Relaxed crystal structures

AgSbTe (Pnma), relaxed in r2SCANh:
{"group": "Pnma", "cell": {"a": 13.427, "b": 4.52, "c": 6.576}, "sites": [["Ag", "4c", 0.1706, 0.25, 0.0735], ["Sb", "4c", 0.019, 0.25, 0.3642], ["Te", "4c", 0.1637, 0.75, 0.8314]]}

NdSb3Te6 (P21/m), relaxed in r2SCAN+rVV10:
{"group": "P2_1/m", "cell": {"a": 13.02, "b": 4.276, "c": 12.991, "beta": 109.59}, "sites": [["Nd", "2e", 0.1946, 0.25, 0.0428], ["Sb", "2e", 0.3443, 0.25, 0.4517], ["Sb", "2e", 0.6058, 0.25, 0.1437], ["Sb", "2e", 0.9545, 0.25, 0.6954], ["Te", "2e", 0.1269, 0.25, 0.4743], ["Te", "2e", 0.2349, 0.25, 0.7998], ["Te", "2e", 0.5686, 0.25, 0.3881], ["Te", "2e", 0.6043, 0.25, 0.9216], ["Te", "2e", 0.7593, 0.25, 0.7508], ["Te", "2e", 0.9738, 0.25, 0.1099]]}

NdSb3Te6 (R3m), relaxed in r2SCAN+rVV10:
{"group": "R3m", "cell": {"a": 4.342, "c": 62.216}, "sites": [["Nd", "3a", 0, 0, 0.6963], ["Sb", "3a", 0, 0, 0.0962], ["Sb", "3a", 0, 0, 0.1962], ["Sb", "3a", 0, 0, 0.5926], ["Te", "3a", 0, 0, 0.0015], ["Te", "3a", 0, 0, 0.3964], ["Te", "3a", 0, 0, 0.7891], ["Te", "3a", 0, 0, 0.5023], ["Te", "3a", 0, 0, 0.8937], ["Te", "3a", 0, 0, 0.2859]]}
